Relaxed structures from a DFT study of the 180° domain wall on (10-10) in wurtzite Al0.917Lu0.083N

They can include metastable forms and reference structures, such as a clean host or a free molecule. Learned potentials proposed many of the starting structures, and made any amorphous part.

The alloy with the wall at one place (Al99Lu9N108), relaxed in r2SCAN+rVV10:
216
Lattice="10.0374 0 -0.014 0 9.4623 -0.0011 -0.035 1.5757 24.6291" pbc="T T T"
N 2.898 2.06 0.849
Al 4.708 5.501 0.939
N 7.701 5.458 0.887
Al 9.629 5.457 0.935
N 2.81 5.635 0.875
N 7.765 8.576 0.883
Al 9.692 8.594 0.93
Al 4.77 2.225 0.952
Al 9.633 2.267 1.004
N 2.739 8.58 0.973
Al 4.662 8.572 0.982
N 7.718 2.271 1.219
N 0.269 0.698 1.824
Al 2.163 0.657 1.81
Lu 2.231 3.84 1.786
N 0.095 3.88 1.826
N 5.197 3.878 1.842
N 0.225 7.018 1.832
Al 7.177 7.031 1.8
Al 2.134 7.054 1.833
Al 7.181 0.602 1.859
N 5.289 0.66 1.866
Al 7.152 3.938 1.865
N 5.288 7.027 1.854
N 7.875 0.453 3.568
Al 9.736 0.641 3.626
Al 9.672 3.927 3.644
N 7.8 4.083 3.607
N 2.749 7.016 3.649
Al 4.658 7.01 3.644
N 7.772 7.028 3.6
Al 9.673 7.021 3.638
N 2.699 0.697 3.651
Al 4.605 0.682 3.65
Al 4.633 3.89 3.702
N 2.759 3.878 3.855
Lu 7.239 2.236 4.508
N 0.182 2.286 4.539
N 5.08 2.279 4.534
Al 7.173 5.539 4.542
N 5.253 8.571 4.528
Al 2.131 2.27 4.595
N 0.261 5.469 4.557
Al 2.149 5.476 4.597
N 5.252 5.461 4.58
Al 7.179 8.523 4.554
N 0.269 8.562 4.576
Al 2.161 8.576 4.569
Al 4.558 2.278 6.339
Al 9.72 5.494 6.349
N 7.841 5.626 6.286
Al 4.676 8.576 6.328
N 2.647 2.249 6.421
Al 9.762 2.255 6.4
N 2.708 5.478 6.394
Al 4.604 5.459 6.379
N 2.764 8.593 6.378
N 7.775 8.573 6.374
Al 9.68 8.576 6.357
N 7.92 2.139 6.498
N 5.325 0.713 7.07
Al 7.214 0.648 7.288
N 0.225 0.656 7.298
Al 2.106 0.665 7.302
N 0.201 3.89 7.301
Al 2.144 3.887 7.281
N 5.045 3.853 7.285
N 0.258 7.041 7.3
Al 2.156 7.035 7.289
N 5.26 7.015 7.292
Al 7.181 7.051 7.294
Lu 7.216 3.9 7.373
N 2.586 0.682 9.128
Lu 4.747 0.695 9.125
Al 9.672 0.676 9.096
N 2.693 3.883 9.088
Al 4.6 3.899 9.139
N 2.761 7.005 9.073
Al 4.675 6.965 9.117
N 7.783 6.976 9.113
Al 9.686 7.009 9.083
N 7.704 0.676 9.16
Al 9.744 3.882 9.158
N 7.888 3.891 9.388
N 0.208 2.242 10
Al 2.103 2.314 9.966
N 5.254 5.425 10.034
N 0.275 5.488 10.003
Al 2.165 5.462 10.012
Al 2.099 8.525 9.99
Al 7.235 2.308 10.109
N 5.369 2.479 10.095
Al 7.171 5.453 10.106
N 5.363 8.382 10.114
Al 7.225 8.519 10.069
N 0.184 8.569 10.05
N 2.861 2.485 11.663
N 2.813 8.369 11.714
Al 9.655 2.247 11.797
Al 4.722 2.386 11.84
N 2.775 5.448 11.823
Al 9.68 5.465 11.775
Al 4.687 8.469 11.84
N 7.755 2.254 11.923
Al 4.668 5.434 11.866
N 7.779 5.465 11.905
N 7.755 8.57 11.897
Al 9.656 8.581 11.876
N 0.26 3.856 12.484
Al 2.176 3.892 12.632
N 0.224 7 12.744
Al 2.152 6.96 12.717
Lu 2.354 10.18 12.712
N 5.125 10.152 12.703
N 5.298 3.895 12.775
Al 7.203 3.869 12.752
N 5.251 6.972 12.774
Al 7.167 7.006 12.782
Al 7.149 10.143 12.752
N 0.139 10.167 12.778
N 2.342 3.813 14.528
Lu 0.123 3.832 14.615
Al 5.336 3.852 14.649
N 2.245 7.007 14.634
Al 5.301 7.013 14.649
Al 5.278 10.135 14.631
N 7.181 10.132 14.637
N 7.351 3.845 14.667
Al 0.306 7.046 14.656
N 7.212 7.024 14.669
Al 0.287 10.114 14.692
N 2.201 10.17 14.819
Al 2.834 5.383 15.445
N 4.742 2.257 15.489
N 4.747 5.436 15.501
N 4.704 8.575 15.536
Al 7.83 8.581 15.506
N 9.717 8.57 15.511
Al 7.774 2.202 15.564
Al 2.829 2.288 15.551
Al 7.797 5.487 15.555
N 9.649 5.628 15.604
Al 2.799 8.586 15.554
N 9.636 2.062 15.654
N 2.11 5.249 17.184
Al 5.294 2.251 17.303
Al 5.356 5.425 17.297
Al 5.364 8.588 17.334
N 7.269 8.589 17.321
N 2.126 8.704 17.296
Al 0.286 2.211 17.399
N 2.187 2.255 17.354
N 7.193 2.267 17.369
Al 0.246 5.424 17.355
N 7.254 5.408 17.366
Al 0.245 8.607 17.351
N 4.634 3.852 18.026
Al 2.745 3.813 18.186
Al 7.859 3.83 18.243
N 9.756 3.827 18.239
N 4.898 7 18.247
Al 7.828 7.011 18.243
N 4.707 10.147 18.235
Al 2.782 10.172 18.242
Al 7.813 10.153 18.244
Lu 2.736 6.957 18.296
N 9.786 7.008 18.295
N 9.708 10.14 18.298
N 7.269 7.021 20.046
N 7.206 10.14 20.024
Al 0.283 3.848 20.088
N 7.396 3.845 20.078
N 2.252 3.867 20.074
Lu 5.229 3.851 20.073
Al 5.358 7.05 20.091
Al 0.28 10.131 20.099
N 2.179 10.126 20.055
Al 5.292 10.112 20.06
Al 0.238 7.025 20.167
N 2.094 7.03 20.326
Al 7.869 2.214 20.927
Al 7.876 5.465 20.944
N 4.595 2.075 21.045
Al 2.73 2.217 20.978
N 9.779 2.26 20.987
N 9.769 5.412 21.021
Al 2.795 8.608 21.03
N 4.713 8.581 20.979
Al 7.803 8.597 20.967
N 9.693 8.603 21.01
Al 2.727 5.462 21.078
N 4.599 5.626 21.051
N 7.142 2.052 22.639
N 7.143 5.638 22.648
Al 5.27 2.141 22.774
Al 0.295 2.285 22.843
N 2.199 2.263 22.795
Al 5.276 5.548 22.777
Al 0.289 8.59 22.819
N 2.184 8.625 22.815
Al 5.306 8.598 22.804
N 7.198 8.591 22.763
Al 0.294 5.414 22.878
N 2.213 5.408 22.907
Al 2.866 3.795 23.647
N 4.892 3.846 23.636
Al 7.79 7.062 23.624
Al 7.818 10.109 23.628
Lu 7.533 3.843 23.699
N 9.76 3.842 23.74
N 9.725 7.018 23.672
Al 2.804 7.068 23.66
N 4.722 7.052 23.691
N 4.685 10.124 23.729
Al 2.765 10.162 23.713
N 9.746 10.161 23.668

The alloy with the wall at one place (Al99Lu9N108), relaxed in r2SCAN+rVV10:
216
Lattice="10.0374 0 0.0141 0 9.4623 -0.0007 0.034 1.5768 24.6371" pbc="T T T"
N 7.803 5.422 0.95
N 2.641 8.558 0.924
N 7.698 8.581 0.917
Lu 9.918 8.583 0.93
N 2.772 2.301 0.97
Al 4.692 2.295 0.962
N 7.783 2.278 0.973
Al 9.714 2.313 0.994
Al 4.726 5.408 0.974
Al 9.723 5.386 0.995
Al 4.67 8.579 0.959
N 2.835 5.425 1.136
Al 2.224 0.725 1.844
N 5.27 0.712 1.786
Al 7.169 0.695 1.8
N 5.317 3.843 1.845
Al 7.201 3.85 1.824
N 5.276 6.995 1.812
Al 7.186 7.006 1.81
N 0.272 3.85 1.857
Al 2.181 3.866 1.874
Al 2.224 6.957 1.941
N 0.354 0.902 1.975
N 0.354 6.801 1.967
N 2.878 0.493 3.575
Al 4.748 0.658 3.595
N 7.759 0.709 3.624
N 7.755 3.862 3.634
N 2.85 3.991 3.62
Al 4.708 6.986 3.629
N 7.817 6.979 3.626
Al 9.651 0.742 3.702
Al 4.726 3.885 3.659
Al 9.663 3.863 3.683
Al 9.711 6.948 3.71
N 2.803 7.011 3.734
N 5.4 8.557 4.352
Al 7.187 2.285 4.545
Al 7.202 5.428 4.542
N 0.212 8.587 4.544
Al 7.258 8.568 4.501
Lu 2.244 2.238 4.617
N 0.089 2.301 4.611
N 5.221 2.259 4.589
N 0.278 5.398 4.6
Al 2.196 5.448 4.585
N 5.3 5.442 4.586
Al 2.134 8.547 4.561
N 7.754 2.314 6.349
N 7.813 5.395 6.324
Al 9.649 2.306 6.429
N 2.778 5.421 6.4
Al 4.699 5.394 6.415
Al 9.71 5.403 6.399
N 2.595 8.601 6.403
Lu 4.761 8.588 6.385
N 7.739 8.584 6.385
Al 9.706 8.586 6.401
Al 4.732 2.313 6.489
N 2.85 2.275 6.657
N 0.242 0.72 7.275
Al 7.223 0.775 7.281
N 0.264 3.857 7.317
N 5.304 3.875 7.327
Al 7.196 3.87 7.276
Al 7.232 6.919 7.262
N 0.247 6.988 7.266
Al 2.141 6.987 7.281
Al 2.142 0.7 7.376
Al 2.182 3.878 7.359
N 5.35 6.834 7.42
N 5.357 0.853 7.458
N 7.88 0.91 9.003
N 7.883 6.786 8.991
Al 9.728 0.777 9.093
N 2.794 3.894 9.136
Al 4.686 3.863 9.14
N 7.797 3.864 9.081
Al 9.693 3.871 9.14
Al 9.736 6.92 9.087
N 2.75 6.997 9.087
N 2.735 0.68 9.196
Al 4.673 0.722 9.22
Al 4.674 6.985 9.184
N 0.253 2.306 9.976
Al 2.167 2.338 9.97
N 5.274 2.309 10.041
Al 7.21 2.336 9.954
N 0.291 5.414 10.015
Al 2.208 5.433 10.024
N 5.252 5.417 10.037
Al 7.183 5.381 9.957
Al 2.112 8.53 9.967
N 0.094 8.58 9.97
Lu 7.445 8.578 10.024
N 5.218 8.577 10.074
N 7.379 2.305 11.846
N 2.22 2.479 11.814
N 7.313 5.419 11.841
N 2.152 8.369 11.8
Al 0.325 2.339 11.874
Al 5.448 2.309 11.912
Al 0.373 5.425 11.914
N 2.296 5.426 11.915
Al 5.384 5.429 11.912
Al 0.276 8.531 11.902
Al 5.427 8.574 11.972
N 7.346 8.578 12.171
Lu 2.8 10.152 12.741
Al 2.897 3.897 12.777
N 4.807 3.857 12.792
Al 7.905 3.878 12.755
N 9.793 3.876 12.808
Al 7.895 6.911 12.81
Al 2.874 6.961 12.762
N 4.766 7 12.775
N 9.789 6.969 12.834
N 4.937 10.193 12.773
Al 7.925 10.243 12.815
N 9.88 10.179 12.813
N 7.199 6.759 14.519
N 7.277 0.933 14.559
Al 0.377 3.862 14.597
N 2.282 3.858 14.594
Al 5.406 3.853 14.597
N 7.31 3.876 14.556
Al 5.337 6.943 14.584
Al 0.431 6.988 14.611
N 2.34 7.003 14.606
Al 5.405 10.243 14.597
Al 0.395 10.185 14.669
N 2.268 10.182 14.808
Al 2.883 2.318 15.547
N 4.774 2.31 15.513
N 9.823 2.308 15.542
Al 7.906 2.387 15.495
Al 2.88 5.412 15.515
N 4.774 5.385 15.497
Al 7.897 5.373 15.512
N 9.821 5.43 15.521
Lu 7.82 8.542 15.46
Al 2.904 8.581 15.547
N 4.862 8.61 15.456
N 9.977 8.566 15.538
N 7.23 2.479 17.236
Al 0.433 2.305 17.326
N 2.338 2.32 17.347
Al 5.357 2.341 17.319
Al 0.372 5.416 17.313
N 2.263 5.409 17.316
Al 5.396 5.416 17.284
N 7.322 5.439 17.341
Al 0.476 8.584 17.336
Al 5.315 8.561 17.312
N 2.368 8.585 17.364
N 7.169 8.403 17.465
N 4.693 6.968 18.035
Al 2.895 3.875 18.244
Al 7.896 3.899 18.247
N 9.811 3.857 18.242
Al 2.845 6.974 18.209
N 9.88 7.004 18.235
Al 2.905 10.195 18.238
N 10 10.171 18.234
N 4.799 3.888 18.272
Al 7.964 6.95 18.282
N 4.861 10.186 18.27
Lu 7.838 10.202 18.312
Al 0.382 3.849 20.027
N 2.279 3.828 20.02
Al 0.433 10.185 20.05
N 2.325 10.212 20.032
Al 5.396 3.819 20.095
N 7.32 3.841 20.08
Al 0.392 6.989 20.05
N 2.357 6.995 20.083
Lu 5.34 7.008 20.064
N 7.5 6.978 20.115
Al 5.356 10.209 20.166
N 7.24 10.166 20.349
N 9.826 2.299 20.941
N 9.85 8.585 20.907
Al 2.891 2.299 20.971
N 4.785 2.303 21.015
Al 2.863 5.337 20.968
Al 7.963 5.396 20.997
N 9.856 5.406 20.972
Al 7.953 8.571 21.036
Al 2.857 8.666 20.951
Al 7.911 2.298 21.056
N 4.749 5.255 21.106
N 4.722 8.744 21.12
Al 0.395 2.299 22.732
N 2.21 5.208 22.703
Al 0.344 8.633 22.693
N 2.194 8.801 22.676
N 2.298 2.286 22.793
Al 5.398 2.291 22.829
N 7.288 2.313 22.845
Al 0.356 5.353 22.775
N 7.367 5.411 22.817
N 7.338 8.551 22.836
Al 5.445 5.388 22.856
Al 5.431 8.605 22.866
N 9.75 10.191 23.449
Al 2.898 10.203 23.642
Al 2.908 3.81 23.688
N 4.836 3.844 23.725
Al 7.917 3.841 23.723
N 9.831 3.818 23.715
Lu 2.724 7.013 23.673
N 4.941 6.992 23.717
Al 7.932 6.993 23.699
N 9.946 7.01 23.689
N 4.82 10.177 23.72
Al 7.871 10.174 23.655

The alloy with the wall at one place (Al99Lu9N108), relaxed in r2SCAN+rVV10:
216
Lattice="10.0374 0 0 0 9.4623 0 0.0685 1.5749 24.6371" pbc="T T T"
N 2.633 8.559 0.92
N 7.691 8.583 0.921
Lu 9.91 8.585 0.923
N 2.764 2.302 0.966
Al 4.686 2.296 0.956
N 7.777 2.28 0.977
Al 9.707 2.314 0.988
Al 4.72 5.409 0.967
N 7.797 5.423 0.954
Al 9.715 5.387 0.989
Al 4.664 8.581 0.954
N 2.827 5.427 1.131
Al 2.217 0.726 1.84
N 5.262 0.715 1.777
Al 7.16 0.697 1.802
N 5.311 3.845 1.834
Al 7.195 3.851 1.828
N 5.268 6.995 1.803
Al 7.177 7.007 1.812
N 0.262 3.851 1.868
Al 2.17 3.868 1.868
Al 2.215 6.959 1.936
N 0.347 0.904 1.986
N 0.345 6.804 1.976
N 2.869 0.493 3.571
Al 4.741 0.663 3.585
N 7.748 0.712 3.628
Al 4.716 3.886 3.644
N 7.746 3.862 3.644
N 2.837 3.994 3.612
Al 4.7 6.986 3.617
N 7.805 6.979 3.631
Al 9.637 0.743 3.7
Al 9.652 3.863 3.686
Al 9.697 6.95 3.708
N 2.791 7.014 3.729
N 5.394 8.558 4.33
Al 7.19 5.43 4.545
Al 2.108 8.55 4.545
Al 7.248 8.569 4.5
Lu 2.222 2.24 4.599
N 0.071 2.297 4.632
N 5.213 2.267 4.57
Al 7.178 2.285 4.551
N 0.261 5.403 4.617
Al 2.174 5.449 4.569
N 5.289 5.44 4.566
N 0.191 8.589 4.561
N 7.807 5.404 6.338
Lu 4.71 8.589 6.347
N 7.754 2.308 6.366
N 2.76 5.421 6.379
Al 4.668 5.386 6.386
Al 9.694 5.411 6.417
N 2.559 8.604 6.387
N 7.734 8.585 6.389
Al 9.689 8.59 6.425
Al 4.702 2.328 6.46
Al 9.639 2.298 6.452
N 2.834 2.283 6.638
Al 7.203 6.93 7.234
Al 2.135 6.986 7.244
N 0.205 0.72 7.323
Al 2.143 0.706 7.343
Al 7.201 0.766 7.258
N 0.243 3.856 7.306
Al 2.181 3.883 7.316
N 5.286 3.879 7.28
Al 7.196 3.871 7.256
N 5.293 6.836 7.329
N 0.209 6.992 7.295
N 5.312 0.855 7.356
N 7.294 0.883 9.108
N 7.32 3.861 9.147
N 7.289 6.817 9.081
N 2.337 6.984 9.121
Al 0.385 0.716 9.224
N 2.32 0.698 9.225
Al 5.387 0.782 9.204
Al 0.373 3.867 9.198
N 2.285 3.902 9.174
Al 5.391 3.869 9.177
Al 5.385 6.92 9.181
Al 0.406 6.992 9.189
Al 2.884 2.34 10.013
Al 7.926 2.341 10.021
Al 7.928 5.378 10.024
Al 2.914 8.539 10.017
N 4.782 2.321 10.083
N 9.815 2.296 10.057
Al 2.884 5.435 10.059
N 4.776 5.405 10.089
N 9.832 5.434 10.079
N 4.893 8.579 10.062
Lu 7.831 8.574 10.08
N 9.96 8.575 10.067
N 7.364 2.309 11.836
N 2.215 2.487 11.76
N 7.316 5.419 11.822
N 2.271 8.393 11.78
Al 0.349 2.343 11.864
Al 5.451 2.312 11.865
Al 0.389 5.429 11.893
N 2.289 5.436 11.876
Al 5.406 5.422 11.875
Al 0.396 8.531 11.889
Al 5.418 8.575 11.951
N 7.303 8.578 12.159
Al 2.891 3.901 12.765
N 4.815 3.856 12.78
Al 7.904 3.878 12.77
N 9.803 3.879 12.798
Al 7.905 6.922 12.808
Al 2.896 6.956 12.772
N 4.789 6.986 12.768
N 9.821 6.986 12.813
Lu 2.805 10.188 12.774
N 4.943 10.201 12.763
Al 7.928 10.236 12.814
N 9.914 10.173 12.801
N 7.219 6.761 14.516
N 7.291 0.93 14.556
Al 0.38 3.862 14.597
N 2.289 3.854 14.585
Al 5.406 3.851 14.585
N 7.312 3.875 14.562
Al 5.353 6.939 14.573
Al 0.436 6.989 14.611
N 2.347 7 14.606
Al 5.416 10.242 14.585
Al 0.397 10.183 14.676
N 2.268 10.18 14.831
N 4.78 2.307 15.508
N 9.827 2.309 15.532
Al 7.912 2.386 15.497
Al 2.888 5.41 15.514
N 4.782 5.384 15.493
Al 7.906 5.372 15.515
N 9.828 5.43 15.508
Lu 7.825 8.541 15.47
N 4.873 8.608 15.451
N 9.98 8.562 15.53
Al 2.89 2.319 15.554
Al 2.915 8.577 15.551
N 7.234 2.477 17.238
Al 0.436 2.305 17.329
Al 5.36 2.339 17.316
Al 0.376 5.416 17.314
N 2.267 5.407 17.314
Al 5.4 5.415 17.281
N 7.326 5.438 17.342
Al 0.481 8.583 17.339
Al 5.318 8.56 17.311
N 2.341 2.321 17.351
N 2.373 8.582 17.367
N 7.171 8.402 17.472
N 4.695 6.966 18.032
Al 2.899 3.875 18.246
Al 7.898 3.898 18.248
N 9.813 3.856 18.23
Al 2.848 6.971 18.21
N 9.883 7.002 18.224
Al 2.908 10.194 18.238
N 10.003 10.17 18.222
N 4.802 3.887 18.27
Al 7.966 6.948 18.286
N 4.863 10.185 18.268
Lu 7.841 10.201 18.317
Al 0.381 3.849 20.029
N 2.279 3.828 20.02
N 2.325 10.212 20.032
Al 5.396 3.818 20.094
N 7.32 3.841 20.081
Al 0.392 6.988 20.053
N 2.357 6.993 20.083
Lu 5.34 7.007 20.062
N 7.5 6.977 20.117
Al 0.434 10.185 20.052
Al 5.356 10.208 20.165
N 7.239 10.165 20.352
N 9.824 2.298 20.929
N 9.849 8.584 20.895
Al 2.89 2.299 20.971
N 4.784 2.303 21.014
Al 2.862 5.337 20.968
Al 7.962 5.395 21
N 9.854 5.405 20.96
Al 7.951 8.571 21.039
Al 2.856 8.665 20.951
Al 7.909 2.298 21.059
N 4.748 5.254 21.104
N 4.721 8.744 21.118
Al 0.391 2.299 22.735
N 2.205 5.207 22.701
Al 0.34 8.634 22.697
N 2.19 8.801 22.673
N 2.294 2.286 22.791
Al 5.395 2.291 22.828
N 7.285 2.314 22.848
Al 0.352 5.353 22.779
N 7.365 5.41 22.819
N 7.335 8.551 22.838
Al 5.442 5.388 22.854
Al 5.428 8.605 22.864
N 9.746 10.191 23.44
Al 2.892 10.203 23.64
Al 2.902 3.81 23.685
N 4.83 3.844 23.721
Al 7.914 3.841 23.726
N 9.828 3.817 23.707
Lu 2.719 7.013 23.668
N 4.936 6.992 23.711
Al 7.929 6.993 23.703
N 9.943 7.009 23.68
N 4.815 10.177 23.717
Al 7.866 10.174 23.657

The alloy with the wall at one place (Al99Lu9N108), relaxed in r2SCAN+rVV10:
216
Lattice="10.0374 0 0 0 9.4623 0 0.0685 1.5749 24.6371" pbc="T T T"
N 2.653 8.558 0.926
N 7.71 8.582 0.922
Lu 9.929 8.584 0.922
N 2.785 2.301 0.973
Al 4.706 2.295 0.963
N 7.795 2.279 0.977
Al 9.725 2.314 0.986
Al 4.739 5.409 0.974
N 7.814 5.423 0.955
Al 9.734 5.387 0.988
Al 4.683 8.58 0.96
N 2.848 5.426 1.138
Al 2.237 0.725 1.847
N 5.283 0.713 1.786
Al 7.182 0.696 1.805
N 5.331 3.844 1.842
Al 7.215 3.851 1.83
N 5.289 6.996 1.812
Al 7.199 7.007 1.815
N 0.284 3.85 1.865
Al 2.193 3.867 1.876
Al 2.237 6.958 1.943
N 0.367 0.903 1.982
N 0.366 6.802 1.974
N 2.893 0.493 3.576
Al 4.763 0.659 3.594
N 7.773 0.71 3.63
N 7.77 3.863 3.642
N 2.864 3.993 3.62
Al 4.722 6.987 3.627
N 7.831 6.98 3.632
Al 9.664 0.742 3.696
Al 4.74 3.886 3.653
Al 9.677 3.864 3.679
Al 9.724 6.949 3.705
N 2.816 7.013 3.734
N 5.414 8.558 4.353
Al 7.273 8.569 4.507
Lu 2.256 2.239 4.613
N 0.102 2.301 4.624
N 5.24 2.263 4.582
Al 7.206 2.285 4.553
N 0.291 5.399 4.613
Al 2.208 5.45 4.583
N 5.317 5.442 4.578
Al 7.219 5.429 4.551
Al 2.148 8.548 4.564
N 0.225 8.589 4.554
N 7.831 5.398 6.337
N 7.774 2.314 6.361
Al 9.666 2.304 6.431
N 2.79 5.425 6.393
Al 4.712 5.392 6.397
Al 9.725 5.406 6.402
N 2.606 8.603 6.405
Lu 4.774 8.588 6.382
N 7.754 8.586 6.389
Al 9.718 8.59 6.399
Al 4.75 2.318 6.471
N 2.867 2.276 6.649
N 0.249 0.72 7.304
Al 7.254 0.773 7.296
N 0.281 3.855 7.333
N 5.323 3.878 7.312
Al 7.218 3.871 7.287
Al 7.257 6.924 7.275
N 0.251 6.995 7.288
Al 2.145 6.988 7.282
Al 2.149 0.704 7.378
N 5.384 0.862 7.434
Al 2.2 3.881 7.354
N 5.371 6.824 7.401
N 7.907 0.886 9.035
N 7.896 6.822 9.019
Al 9.768 0.758 9.13
N 2.804 3.907 9.121
Al 4.709 3.872 9.112
N 7.817 3.865 9.095
Al 9.725 3.865 9.143
N 2.743 6.984 9.075
Al 4.665 6.955 9.134
Al 9.76 6.953 9.111
N 2.735 0.697 9.186
Al 4.666 0.746 9.163
N 5.315 2.31 10.02
Al 7.22 2.332 9.983
Al 2.197 2.351 10.002
Al 2.202 5.433 10.042
Al 7.208 5.389 9.993
Al 2.156 8.534 10.004
N 5.171 8.577 9.983
N 0.299 2.307 10.059
N 0.306 5.42 10.052
N 5.292 5.418 10.054
N 0.185 8.581 10.063
Lu 7.328 8.582 10.051
N 2.871 2.521 11.724
N 2.809 8.371 11.733
N 7.792 2.29 11.806
Al 4.733 2.379 11.8
N 7.825 5.435 11.795
Al 4.673 8.511 11.794
Al 9.709 2.278 11.874
N 2.796 5.428 11.851
Al 4.69 5.415 11.854
Al 9.723 5.44 11.857
Al 9.741 8.594 11.979
N 7.847 8.592 12.158
N 0.242 3.863 12.738
Al 2.177 3.907 12.717
N 5.336 3.878 12.73
Al 7.251 3.877 12.708
Al 7.186 6.931 12.738
Al 2.217 6.95 12.728
N 5.268 6.992 12.693
Lu 2.445 10.187 12.749
N 5.121 10.171 12.683
Al 7.152 10.24 12.736
N 0.295 6.984 12.768
N 0.234 10.197 12.808
N 7.166 0.95 14.559
Al 0.347 3.854 14.635
N 2.268 3.853 14.623
Al 5.421 3.855 14.617
N 7.352 3.884 14.588
N 7.207 6.772 14.561
Al 5.319 6.948 14.597
N 2.368 6.996 14.636
Al 5.295 10.238 14.615
Al 0.444 6.984 14.66
Al 0.424 10.189 14.704
N 2.32 10.183 14.873
Lu 7.84 8.577 15.404
N 4.757 2.331 15.519
N 9.807 2.289 15.544
Al 7.895 2.371 15.48
Al 2.891 5.401 15.512
N 4.775 5.381 15.491
Al 7.916 5.385 15.518
N 9.824 5.432 15.521
N 4.836 8.598 15.459
N 9.991 8.569 15.534
Al 2.883 2.337 15.571
Al 2.91 8.565 15.57
N 7.234 2.471 17.235
Al 0.432 2.301 17.344
Al 5.363 2.339 17.323
Al 0.382 5.413 17.328
N 2.273 5.406 17.321
Al 5.406 5.414 17.284
N 7.326 5.434 17.346
Al 5.333 8.556 17.305
N 2.334 2.322 17.368
N 7.19 8.402 17.424
Al 0.478 8.581 17.352
N 2.367 8.576 17.384
N 4.705 6.967 18.032
Al 7.899 3.894 18.246
N 9.814 3.855 18.235
Al 2.854 6.969 18.216
N 9.885 7 18.228
Al 2.909 10.191 18.242
N 10.001 10.167 18.231
Al 2.9 3.875 18.255
N 4.805 3.887 18.275
Al 7.966 6.953 18.27
N 4.869 10.18 18.265
Lu 7.839 10.193 18.307
Al 0.388 3.848 20.035
N 2.285 3.828 20.029
N 2.332 10.211 20.038
Al 5.404 3.818 20.098
N 7.327 3.84 20.082
Al 0.399 6.988 20.056
N 2.366 6.991 20.09
Lu 5.345 7.005 20.065
N 7.505 6.982 20.109
Al 0.44 10.183 20.058
Al 5.363 10.207 20.166
N 7.246 10.163 20.348
N 9.833 2.297 20.933
N 9.858 8.582 20.899
Al 2.899 2.297 20.976
N 4.793 2.301 21.017
Al 2.872 5.336 20.976
Al 7.969 5.397 20.995
N 9.862 5.406 20.963
Al 7.96 8.57 21.037
Al 2.865 8.664 20.956
Al 7.918 2.296 21.057
N 4.758 5.253 21.109
N 4.73 8.743 21.122
Al 0.404 2.299 22.738
N 2.218 5.207 22.71
Al 0.353 8.632 22.699
N 2.203 8.8 22.68
N 2.308 2.285 22.798
Al 5.408 2.29 22.831
N 7.298 2.312 22.848
Al 0.365 5.353 22.78
N 7.378 5.411 22.818
N 7.348 8.551 22.839
Al 5.456 5.388 22.858
Al 5.442 8.605 22.867
N 9.76 10.19 23.441
Al 2.908 10.202 23.646
Al 2.918 3.81 23.692
N 4.847 3.843 23.726
Al 7.927 3.84 23.726
N 9.841 3.817 23.706
Lu 2.735 7.013 23.675
N 4.952 6.991 23.717
Al 7.943 6.993 23.703
N 9.956 7.009 23.681
N 4.831 10.176 23.721
Al 7.881 10.173 23.659
